Relaxed structures: CoNb on amorphous HfSiO4

The learned potential PET-MAD made the oxide and the electrode by melting and quenching. DFT then relaxed the atoms toward forces of 0.1 eV/Å.

A periodic stack of oxide and electrode (Co42Hf19Nb41O76Si19), relaxed in r2SCAN:
197
Lattice="10.5 0 0 0 10.5 0 0 0 27.1966" pbc="T T T"
Hf 8.006 6.192 0.203
O 1.201 9.848 0.183
O 9.469 2.887 0.423
O 4.004 8.385 0.465
O 6.593 4.864 0.564
Si 5.399 3.878 1.005
O 3.919 4.653 1.191
O 9.134 0.053 1.351
Hf 0.559 6.75 1.55
O 7.262 7.45 1.728
O 2.65 6.625 1.789
Si 1.405 9.965 1.818
Hf 7.502 9.405 1.945
O 9.334 5.836 2.01
Si 4.283 8.972 2.003
O 5.626 9.905 2.003
Hf 9.571 1.902 2.074
O 0.946 0.969 2.314
O 1.282 4.618 2.331
O 0.457 8.699 2.272
O 2.925 9.799 2.308
Si 2.836 5.114 2.395
O 5.724 3.313 2.469
O 7.801 1.839 2.99
O 4.568 7.775 3.027
Si 6.916 3.089 3.563
O 8.49 8.653 3.649
O 7.87 4.431 3.668
Hf 7.679 6.552 3.679
O 0.8 6.722 3.665
O 10.346 2.771 3.766
O 3.444 4.863 3.871
Hf 10.336 4.886 3.96
O 0.963 9.975 4.412
Hf 1.278 1.39 4.453
Hf 10.366 8.325 4.493
O 9.232 6.397 4.885
O 6.269 6.776 4.941
O 3.971 9.582 4.94
O 3.076 1.949 4.982
O 6.178 2.781 4.966
Hf 4.495 7.636 5.015
O 1.227 4.513 5.339
Si 2.748 5.061 5.4
O 2.91 6.637 5.64
Hf 4.603 2.497 6.084
O 0.296 1.209 6.233
O 3.684 4.266 6.483
Si 3.891 9.871 6.519
O 0.018 8.884 6.577
O 4.845 0.647 6.903
O 4.587 8.452 7.009
O 2.347 10.188 7.008
Si 0.601 10.342 7.194
Nb 10.314 2.463 7.944
Nb 0.246 8.209 8.822
Nb 3.673 4.002 8.859
Co 2.601 6.408 8.921
Nb 5.244 0.644 9.038
Nb 4.51 8.264 9.102
Co 1.741 2.621 9.178
Nb 7.963 3.951 9.162
Nb 0.347 5.233 9.2
Co 0.078 0.445 9.309
Nb 2.459 10.146 9.256
Nb 8.32 6.864 9.525
Nb 8.085 1.08 9.688
Co 5.877 2.974 9.813
Co 10.02 2.765 10.334
Co 3.749 1.958 10.461
Co 9.099 9.178 10.519
Nb 4.936 5.899 10.73
Nb 6.523 9.085 10.685
Nb 2.381 7.325 11
Co 9.414 4.907 11.147
Co 10.404 7.138 11.143
Nb 1.987 4.433 11.165
Co 7.012 4.797 11.227
Co 0.966 9.424 11.158
Co 5.783 1.051 11.462
Nb 1.639 1.595 11.453
Nb 3.873 9.825 11.692
Co 9.842 0.806 11.847
Nb 7.812 2.658 12.067
Nb 7.851 6.912 12.156
Co 7.793 10.454 12.247
Nb 4.761 3.493 12.303
Co 4.866 7.749 12.401
Co 10.309 3.295 12.713
Co 3.361 5.756 12.965
Co 3.731 1.366 13.064
Nb 9.69 8.903 13.177
Co 1.707 10.331 13.187
Nb 0.173 5.9 13.257
Co 8.371 4.719 13.398
Co 5.997 5.567 13.503
Co 6.258 1.245 13.655
Nb 2.143 8.057 13.824
Nb 6.645 9.04 13.808
Nb 2.124 3.486 13.923
Co 0.252 1.47 13.975
Co 4.263 9.722 14.5
Nb 8.511 1.087 14.87
Nb 4.545 7.116 14.938
Co 4.339 4.539 14.97
Nb 6.917 3.641 15.092
Co 2.1 5.755 15.098
Nb 8.075 6.555 15.078
Nb 4.683 2.033 15.357
Nb 10.007 4.199 15.44
Nb 2.449 0.78 15.475
Co 0.198 7.246 15.5
Nb 0.382 9.753 15.58
Co 6.37 0.126 15.852
Co 0.37 1.937 16.29
Co 6.122 8.267 16.28
Nb 8.487 8.987 16.254
Co 6.019 5.712 16.517
Co 2.51 8.141 16.476
Nb 2.389 3.668 16.8
Co 3.569 5.847 17.013
Co 8.776 2.656 17.099
Nb 4.289 9.933 17.207
Co 4.998 3.725 17.284
Co 9.522 6.369 17.29
Co 1.353 6.095 17.445
Nb 6.626 1.702 17.608
Co 1.634 0.006 17.656
Co 3.562 1.81 17.855
Co 0.035 4.193 17.884
Nb 7.853 4.692 17.916
Nb 9.285 0.252 18.025
Co 7.515 7.265 18.014
Nb 0.334 8.395 18.083
Co 6.644 9.729 18.193
Nb 4.945 7.15 18.251
Nb 0.917 1.992 18.727
Hf 2.842 5.146 19.769
O 9.658 9.358 19.803
O 7.629 4.697 20.123
O 4.666 6.185 20.093
O 7.407 7.539 20.075
Si 8.731 8.287 20.658
O 1.056 1.73 20.846
O 3.01 3.499 20.847
O 1.554 5.954 21.034
Hf 9.758 0.69 21.054
O 8.718 2.346 21.297
Si 8.471 3.927 21.302
Hf 6.331 6.053 21.303
O 9.8 7.274 21.275
O 3.563 1.008 21.62
Si 2.455 2.185 21.586
O 9.819 4.69 21.738
O 8.257 9.453 21.786
Si 0.193 6.07 21.89
O 7.276 4.277 22.456
O 5.704 9.45 22.524
O 7.239 7.258 22.627
O 0.079 0.091 22.773
O 6.284 1.855 22.833
O 4.995 5.914 22.791
Si 7.152 8.835 22.868
Hf 4.829 0.607 23.031
O 2.152 2.43 23.169
O 0.405 6.367 23.477
Si 6.722 3.203 23.604
O 2.921 4.804 23.923
Si 4.498 5.196 24.123
O 5.406 3.837 24.281
Si 0.506 10.329 24.276
Si 2.152 3.471 24.395
O 7.56 9.241 24.39
O 2.107 10.313 24.517
O 7.904 2.952 24.659
O 0.624 3.741 24.772
O 4.505 1.095 24.943
O 10.434 8.868 24.909
O 10.17 0.768 25.393
Hf 0.413 6.884 25.366
O 5.184 9.12 25.462
O 4.53 5.899 25.583
Hf 9.491 3.376 25.72
O 2.335 7.791 25.657
Si 6.729 8.761 25.726
O 2.873 2.959 25.758
O 9.27 5.348 25.992
Hf 3.312 9.674 25.996
O 7.028 7.217 26.056
Si 4.033 1.949 26.256
Hf 9.732 9.754 26.715
O 1.352 5.907 26.928
Hf 3.299 6.576 26.941
O 7.569 9.539 26.944
O 5.18 2.756 27.066
O 9.816 7.665 27.134
O 3.459 0.764 27.178

A periodic stack of oxide and electrode (Co42Hf19Nb41O76Si19), relaxed in r2SCAN:
197
Lattice="10.5 0 0 0 10.5 0 0 0 26.3251" pbc="T T T"
O 7.185 4.88 0.017
O 5.243 3.124 0.055
Si 3.651 3.516 0.066
Si 6.857 3.307 0.246
Si 6.351 6.275 0.169
O 3.35 7.804 0.305
Si 2.81 9.316 0.304
O 0.201 5.83 0.585
O 7.243 7.482 0.672
Si 10.389 9.905 0.804
O 6.49 10.343 0.785
Si 3.62 6.326 0.925
O 3.762 10.358 1.144
O 1.453 9.475 1.241
O 5.18 6.125 1.305
O 9.44 8.794 1.412
O 3.155 3.046 1.544
O 7.591 2.798 1.574
O 10.375 0.758 1.71
O 0.212 3.275 1.66
Si 5.226 10.496 1.855
Hf 7.585 8.859 2.027
O 2.678 6.137 2.211
Hf 0.529 5.028 2.411
Hf 9.227 2.352 2.584
O 5.325 1.281 2.785
O 5.441 9.165 2.79
O 8.212 0.158 3.049
Hf 1.488 0.445 3.034
Si 3.183 3.202 3.144
O 1.991 4.16 3.637
O 9.459 4.289 3.568
O 7.408 7.86 3.734
O 2.946 1.687 3.767
O 4.488 3.781 3.887
O 0.19 1.518 4.181
Hf 3.101 6.041 4.249
O 0.977 6.388 4.214
O 1.383 9.581 4.243
O 5.143 6.476 4.326
O 8.029 2.227 4.457
Si 7.911 0.569 4.58
Hf 4.882 1.433 4.762
O 3.302 7.95 4.806
Hf 5.286 8.518 4.811
O 6.442 0.053 5.005
O 7.506 5.527 5.1
Si 7.828 7.138 5.113
O 9.365 7.412 5.375
Hf 8.786 3.895 5.473
O 3.999 10.25 5.454
Hf 5.56 4.858 5.611
Si 0.211 6.565 5.628
O 9.048 0.141 5.653
Si 10.369 1.106 5.772
O 5.726 2.842 5.887
O 3.571 5.258 6.055
O 6.823 7.911 6.132
Hf 2.301 9.192 6.106
O 10.323 5.096 6.203
O 9.977 2.533 6.442
O 1.051 0.344 6.566
O 1.122 7.492 6.609
Co 4.184 0.194 7.512
Nb 5.506 2.478 7.912
Nb 4.031 6.02 7.946
Nb 9.967 4.039 8.163
Nb 6.587 7.682 8.3
Nb 7.072 5.049 8.578
Co 3.869 8.487 8.608
Nb 1.823 0.162 8.679
Co 2.382 4.155 8.692
Nb 1 7.697 8.753
Nb 6.156 10.415 8.882
Co 9.164 6.644 9.049
Co 9.857 1.212 9.18
Co 3.312 2.09 9.204
Co 4.805 4.12 9.389
Nb 7.59 2.351 9.684
Co 0.761 5.399 9.814
Co 0.812 2.846 9.899
Co 5.233 6.504 10.037
Co 2.81 6.634 9.966
Co 3.973 10.454 10.048
Nb 8.394 9.477 10.102
Co 0.338 9.646 10.209
Nb 8.999 4.655 10.68
Co 7.561 6.901 10.764
Nb 5.076 2.005 11.117
Nb 3.039 4.123 11.143
Nb 5.644 8.667 11.091
Nb 2.482 8.701 11.259
Nb 1.983 1.147 11.405
Nb 6.21 4.676 11.514
Nb 10.118 7.46 11.517
Nb 9.524 1.443 11.604
Co 7.076 0.41 11.841
Co 1.569 6.005 11.943
Co 3.909 6.545 12.266
Co 7.868 3.007 12.43
Nb 0.548 3.83 12.48
Co 8.074 8.595 12.614
Co 10.389 9.727 12.699
Nb 4.377 10.498 12.737
Co 6.125 6.993 12.921
Co 4.579 4.166 13.203
Nb 8.42 5.861 13.163
Co 1.494 7.695 13.425
Co 0.532 1.567 13.598
Nb 3.08 2.316 13.614
Co 8.616 0.503 13.819
Nb 6.262 2.076 13.971
Nb 1.988 10.039 14.047
Nb 2.571 5.351 14.23
Co 6.729 4.646 14.264
Co 0.056 5.668 14.297
Nb 3.98 8.194 14.333
Nb 6.541 9.677 14.268
Nb 9.186 3.257 14.69
Nb 9.675 8.097 14.694
Co 4.923 5.978 14.811
Co 7.13 7.283 15.101
Co 1.229 3.492 15.217
Co 4.358 0.377 15.442
Nb 10.478 0.422 15.677
Nb 4.342 3.183 15.837
Co 1.507 7.396 15.768
Co 2.268 1.477 16.026
Co 8.465 5.463 16.087
Co 8.336 1.494 16.194
Co 6.699 3.388 16.225
Co 8.102 9.497 16.188
Co 3.694 7.246 16.634
Co 2.961 5.093 16.668
Nb 0.384 5.335 16.659
Nb 5.652 8.534 16.843
Nb 2.647 9.556 16.775
Nb 6.243 0.895 16.859
Nb 5.931 5.633 16.883
Co 0.032 8.728 16.982
Co 0.013 2.462 17.29
Nb 8.502 3.6 17.618
Nb 8.403 7.541 17.608
Nb 2.217 3.104 17.787
Nb 9.301 0.104 18.121
Co 7.104 9.537 18.603
O 8.848 3.964 19.659
O 2.125 2.417 19.797
Hf 10.482 2.645 19.945
O 8.951 6.679 19.92
O 9.857 0.706 20.158
O 3.587 4.547 20.399
O 6.599 5.24 20.415
Si 8.187 5.248 20.4
O 7.401 0.294 21.025
Si 2.575 3.464 20.99
O 5.802 2.497 21.095
Si 9.712 6.793 21.432
Si 8.905 0.742 21.502
O 0.802 6.778 21.509
O 1.027 3.669 21.558
Hf 5.261 4.352 21.616
Si 6.15 1.091 21.772
O 8.994 2.361 21.821
O 8.964 5.348 21.873
O 4.837 0.194 21.973
O 9.048 7.969 22.333
O 3.291 3.083 22.424
O 1.992 9.083 22.55
O 9.57 0.005 22.742
O 4.277 5.903 22.774
Hf 2.194 7.037 22.949
O 6.567 7.328 22.867
O 6.639 4.253 23.136
O 6.942 1.383 23.222
O 1.67 1.042 23.447
Hf 3.521 10.24 23.386
Hf 8.172 3.2 23.514
Si 5.167 6.993 23.605
Si 7.975 7.768 23.578
O 4.043 8.179 23.593
Hf 1.591 3.151 23.674
Hf 0.562 9.824 23.837
O 1.649 5.273 23.907
O 10.027 3.814 24.291
O 0.797 7.645 24.307
O 7.641 9.155 24.362
O 8.659 6.639 24.516
O 4.963 0.135 24.742
Hf 6.801 0.307 25.017
Hf 10.438 5.838 24.995
O 5.562 6.588 25.114
O 2.767 2.839 25.245
O 2.405 9.802 25.173
O 7.543 2.374 25.381
O 10.148 10.215 25.593
O 3.336 5.11 26.22

A periodic stack of oxide and electrode (Co42Hf19Nb41O76Si19), relaxed in r2SCAN:
197
Lattice="10.5 0 0 0 10.5 0 0 0 25.9799" pbc="T T T"
O 8.042 3.579 0.008
Si 1.642 7.47 0.017
O 8.901 8.483 0.103
O 6.03 1.387 0.206
O 4.739 7.164 0.415
O 9.899 0.701 0.461
Hf 6.066 3.481 0.461
O 3.629 0.201 0.563
O 5.879 9.411 0.687
O 1.435 8.852 0.832
O 4.233 4.513 0.979
Si 5.146 0.303 1.077
Hf 1.733 0.462 1.157
O 2.228 6.515 1.218
O 8.934 6.332 1.341
O 0.223 4.273 1.436
Si 5.424 8.093 1.519
Hf 2.159 4.112 1.611
O 2.195 2.18 1.88
Si 9.307 0.895 2.012
O 8.255 10.193 2.179
O 6.639 4.216 2.269
Hf 8.997 4.35 2.269
O 6.71 7.561 2.288
O 8.81 2.352 2.411
Hf 8.516 8.251 2.39
O 5.252 0.669 2.621
O 4.252 8.492 2.563
O 0.198 0.495 2.788
Hf 2.19 7.931 2.772
O 2.411 9.965 3.148
O 0.183 8.042 3.249
O 4.815 5.905 3.513
O 2.154 4.402 3.594
Si 5.821 4.586 3.691
O 9.585 5.072 4.017
Hf 4.498 10.133 4.108
O 5.069 3.297 4.295
O 2.697 7.089 4.445
O 8.523 8.456 4.378
Hf 1.28 0.552 4.548
O 6.991 5.136 4.64
O 0.815 2.408 4.769
Si 4.266 6.797 4.791
Si 10.067 8.302 4.786
Si 1.7 3.747 4.985
O 3.2 0.845 5.095
O 4.796 8.345 5.156
O 5.752 0.567 5.37
O 0.345 9.539 5.514
Si 9.909 5.471 5.552
O 10.339 7.038 5.728
Hf 4.599 2.24 6.027
O 0.779 4.692 5.975
O 2.897 3.451 6.061
O 4.698 5.915 6.077
Hf 6.585 5.204 6.611
O 8.716 5.247 6.633
O 6.138 3.319 6.856
Nb 6.699 0.138 7.255
Nb 4.622 8.988 7.318
Nb 2.138 4.054 8.033
Co 4.718 6.573 7.979
Nb 0.636 8.864 7.983
Co 8.601 9.758 8.37
Co 4.875 0.816 8.508
Nb 8.769 5.719 8.714
Nb 8.738 1.842 8.941
Nb 6.089 2.888 8.948
Nb 6.651 8.214 9.075
Nb 2.665 0.263 9.176
Co 0.143 0.241 9.262
Co 1.174 2.256 9.283
Co 3.696 2.789 9.301
Co 6.331 5.593 9.277
Nb 3.077 7.854 9.29
Co 9.435 7.828 9.396
Co 10.366 4.066 9.545
Co 3.557 5.293 9.554
Nb 0.862 6.209 9.782
Co 6.822 0.436 9.951
Co 4.799 9.54 10.07
Co 7.976 4.037 10.332
Co 1.019 8.806 10.617
Co 5.048 7.144 10.917
Nb 8.994 9.806 10.91
Co 9.824 2.117 10.975
Nb 2.067 3.625 11.126
Nb 4.539 1.386 11.345
Nb 5.231 4.425 11.297
Nb 7.599 6.678 11.359
Nb 1.31 0.682 11.697
Nb 7.443 2.046 11.776
Co 10.01 7.252 11.758
Nb 9.854 4.728 11.955
Nb 2.336 6.39 11.951
Nb 3.272 9.089 11.965
Nb 6.2 9.377 12.105
Co 7.391 4.655 12.808
Co 9.447 0.598 13.003
Co 0.319 2.626 12.972
Co 8.245 8.707 13.128
Co 2.97 2.256 13.202
Co 3.711 4.508 13.215
Nb 0.517 8.805 13.334
Nb 5.445 6.525 13.497
Co 5.074 0.57 13.761
Co 0.32 6.229 13.874
Nb 5.679 3.143 13.958
Co 2.753 0.171 14.104
Nb 1.501 4.132 14.298
Nb 8.542 6.545 14.323
Co 4.288 8.729 14.258
Nb 7.481 0.792 14.515
Nb 8.907 3.303 14.511
Nb 2.629 6.875 14.534
Nb 0.548 1.026 14.906
Co 9.295 9.401 15.078
Co 6.855 4.893 15.206
Nb 6.553 8.801 15.2
Co 4.363 5.151 15.443
Nb 3.694 2.323 15.799
Co 2.094 9.212 15.808
Co 10.428 5.212 16.088
Co 4.364 10.328 16.067
Co 6.978 2.582 16.196
Nb 0.279 7.566 16.257
Co 1.007 3.065 16.591
Co 6.441 6.65 16.564
Nb 4.098 7.63 16.595
Co 7.817 0.032 16.93
Nb 2.269 5.227 16.9
Co 8.354 8.056 16.959
Co 10.226 10.07 17.047
Nb 9.326 2.028 17.072
Nb 8.327 4.866 17.112
Nb 1.997 0.759 17.349
Nb 5.416 4.138 17.368
Co 6.11 9 17.573
Nb 5.688 1.082 17.733
Co 3.52 9.462 18.095
Si 2.951 3.13 18.18
Co 7.416 3.066 18.526
O 2.298 1.888 19.228
O 4.142 3.865 19.198
O 5.131 1.172 19.778
O 3.423 9.251 20.053
O 7.474 3.086 20.418
O 1.806 6.939 20.373
Hf 5.43 3.049 20.524
O 4.422 6.851 20.604
Si 3.123 7.818 20.721
O 1.579 4.256 20.762
Hf 1.586 2.277 21.074
Hf 4.316 0.204 21.313
Si 1.303 5.71 21.345
O 10.192 2.071 21.407
O 6.873 5.955 21.474
O 8.274 0.063 21.73
O 3.726 2.356 21.713
O 5.842 9.445 21.699
O 2.106 0.306 21.837
O 10.296 5.951 21.84
Si 5.328 6.162 21.763
Hf 8.319 2.04 21.858
O 4.83 4.602 21.98
O 6.127 1.705 22.279
Si 7.333 9.406 22.336
O 2.864 8.23 22.357
O 8.16 8.038 22.458
Hf 8.498 6.093 22.613
O 2.352 5.771 22.68
O 4.88 6.97 23.112
O 1.762 2.827 23.15
O 8.38 3.884 23.177
Hf 3.57 3.768 23.378
O 4.096 0.109 23.535
Si 3.266 6.932 23.492
Hf 2.065 9.962 23.553
O 0.091 9.675 23.905
O 7.135 9.872 23.973
Hf 5.761 1.013 24.065
O 8.241 1.608 24.191
O 4.936 2.878 24.5
Si 8.726 3.146 24.591
O 3.569 5.645 24.643
O 8.489 6.233 24.587
Si 1.302 2.596 24.687
O 2.547 7.919 24.674
O 10.296 3.052 24.852
Hf 9.036 10.163 24.891
O 1.631 1.016 25.024
O 2.305 3.578 25.438
O 6.06 5.14 25.374
O 0.324 6.79 25.416
Si 9.244 6.885 25.81
Si 4.644 5.677 25.867

A periodic stack of oxide and electrode (Co42Hf19Nb41O76Si19), relaxed in r2SCAN:
197
Lattice="10.5 0 0 0 10.5 0 0 0 26.7693" pbc="T T T"
Hf 1.394 9.162 0.068
O 3.444 9.909 0.144
Si 8.514 8.909 0.266
O 1.639 3.098 0.404
O 8.196 10.494 0.542
Hf 7.301 4.164 0.618
O 5.288 7.775 0.551
O 0.96 0.324 0.954
O 3.941 1.742 1.123
Hf 10.47 4.416 1.059
O 2.43 7.8 1.335
O 8.242 7.986 1.542
O 6.851 2.235 1.592
Si 7.311 0.658 1.716
Hf 4.477 9.058 1.803
Hf 1.873 1.761 1.882
O 5.413 4.472 1.939
O 8.584 5.066 1.958
O 5.954 10.385 2.166
O 0.383 6.252 2.334
O 0.162 2.878 2.484
Hf 4.988 2.565 2.746
Si 1.66 7.226 2.653
O 3.014 10.2 2.768
O 8.352 0.607 3.023
Hf 8.839 6.752 3.015
O 3.05 3.057 3.195
O 0.928 8.612 3.256
O 4.939 7.961 3.428
Hf 5.044 5.783 3.467
O 6.894 6.447 3.696
O 2.787 6.581 3.663
Si 1.827 9.889 3.828
O 1.238 0.938 3.884
O 8.375 8.574 4.142
Hf 9.929 2.144 4.25
O 4.651 1.524 4.448
O 5.681 3.926 4.367
Si 8.315 10.175 4.394
O 8.211 3.049 4.527
O 9.335 5.967 4.852
Hf 6.402 8.095 4.988
O 6.821 10.178 5.046
O 9.442 0.423 5.242
Hf 2.786 2.481 5.198
O 2.312 9.421 5.26
O 0.733 3.13 5.399
Si 6.914 3.495 5.366
O 4.902 6.384 5.48
Hf 3.195 7.679 5.606
O 4.839 8.966 5.988
O 3.051 4.181 6.136
Hf 5.195 0.465 6.217
O 7.295 4.801 6.247
Si 8.485 5.927 6.219
O 1.585 6.683 6.239
O 6.448 2.3 6.37
O 7.647 7.328 6.508
O 3.387 1.264 6.639
Hf 0.986 4.854 6.605
O 9.606 5.534 7.337
Nb 4.574 5.518 7.453
Co 2.467 6.765 8.034
Co 8.117 0.179 8.121
Co 2.748 4.06 8.322
Co 3.944 1.747 8.487
Nb 6.624 2.156 8.467
Nb 7.34 8.115 8.529
Co 5.843 10.204 8.793
Co 1.395 2.179 8.904
Co 9.547 6.629 9.018
Nb 10.452 0.007 9.079
Co 5.189 3.837 9.115
Co 5.883 6.244 9.27
Nb 4.382 8.265 9.261
Co 9.212 2.256 9.473
Nb 2.61 10.433 9.648
Nb 0.506 4.522 9.72
Nb 7.783 4.827 9.82
Nb 3.378 5.81 10.237
Nb 1.203 7.617 10.214
Co 9.503 8.707 10.32
Nb 7.819 0.149 10.451
Nb 3.295 3.171 10.698
Nb 4.969 0.84 10.835
Co 7.597 7.296 10.837
Co 6.908 2.576 11.198
Co 5.505 4.644 11.229
Nb 0.864 1.873 11.292
Co 9.711 6.276 11.378
Co 5.304 7.011 11.42
Co 6.058 9.266 11.423
Co 1.117 9.702 11.462
Nb 9.162 3.442 11.773
Co 1.478 5.16 11.85
Co 9.638 0.355 11.997
Nb 3.457 8.69 12.062
Co 3.003 0.966 12.281
Nb 7.297 5.436 12.679
Co 1.317 7.502 12.811
Nb 8.951 8.333 12.79
Nb 5.026 2.905 13.027
Nb 3.991 5.666 13.065
Nb 7.089 0.562 13.218
Nb 2.05 3.206 13.506
Co 4.744 10.274 13.506
Nb 6.073 8.002 13.597
Nb 9.984 5.493 13.726
Co 7.574 3.117 13.805
Nb 1.493 10.362 13.891
Co 9.536 10.276 14.231
Nb 9.919 2.24 14.262
Co 1.842 5.808 14.323
Co 3.659 1.477 14.754
Co 5.906 5.088 14.757
Nb 3.25 7.83 15.004
Co 8.086 6.65 15.142
Nb 0.219 7.96 15.236
Co 7.952 1.193 15.489
Co 0.551 4.146 15.509
Nb 5.838 2.492 15.628
Nb 3.435 4.267 15.718
Nb 7.842 9.119 15.688
Co 1.443 1.928 15.816
Co 5.749 7.21 15.91
Nb 5.103 9.954 15.986
Nb 8.291 4.203 16.142
Co 2.415 10.038 16.144
Nb 10.378 0.158 16.571
Co 9.945 6.004 16.673
Co 1.891 6.055 16.713
Co 9.754 2.434 16.871
Co 5.769 4.942 17.091
Nb 3.309 1.717 17.182
Co 9.383 8.285 17.389
Nb 1.617 8.277 17.516
Nb 4.298 6.874 17.617
Nb 7.613 1.245 17.683
Nb 0.931 3.893 17.754
Co 5.496 2.828 18.007
Nb 7.533 6.562 17.98
Co 3.513 4.376 18.184
Nb 6.566 8.823 18.199
Co 5.153 0.617 18.381
O 0.199 4.615 19.744
O 2.7 3.736 20.007
O 8.202 6.116 19.996
O 6.759 9.478 20.182
Hf 4.333 2.483 20.416
O 8.405 3.486 20.357
Si 9.185 4.884 20.416
Si 1.493 4.464 20.808
O 5.874 3.396 21.125
O 4.891 0.656 21.159
Hf 7.277 7.733 21.155
Si 6.403 0.093 21.349
O 7.502 1.282 21.283
O 1.908 5.931 21.295
Si 7.372 2.883 21.447
O 9.648 5.181 21.917
O 1.062 3.441 21.958
O 5.707 6.98 22.039
O 2.109 8.374 22.252
O 8.778 7.552 22.451
O 6.818 9.569 22.567
Si 1.991 6.824 22.651
O 3.528 3.034 22.806
O 1.737 1.13 22.89
O 7.773 3.412 22.923
Si 1.925 2.704 23.109
Si 9.535 6.278 23.09
O 3.409 6.364 23.377
Si 5.035 6.431 23.403
Hf 2.55 9.911 23.403
O 0.6 6.555 23.511
O 5.761 4.941 23.609
O 5.931 1.46 23.762
O 4.379 9.613 23.972
Si 7.326 4.434 24.086
O 8.482 5.58 24.182
Hf 4.769 2.988 24.411
Hf 6.126 10.167 24.44
O 1.444 3.338 24.514
O 5.531 7.267 24.703
O 1.61 9.364 24.936
O 3.578 1.56 25.252
O 6.74 3.593 25.367
O 3.64 4.212 25.625
O 7.361 8.551 25.849
Si 2.05 4.05 25.863
Si 6.271 7.297 26.156
O 5.715 0.456 26.288
O 1.114 5.282 26.372
Si 4.168 0.808 26.538
O 6.977 5.936 26.549
O 10.002 8.645 26.545
O 9.085 3.633 26.742
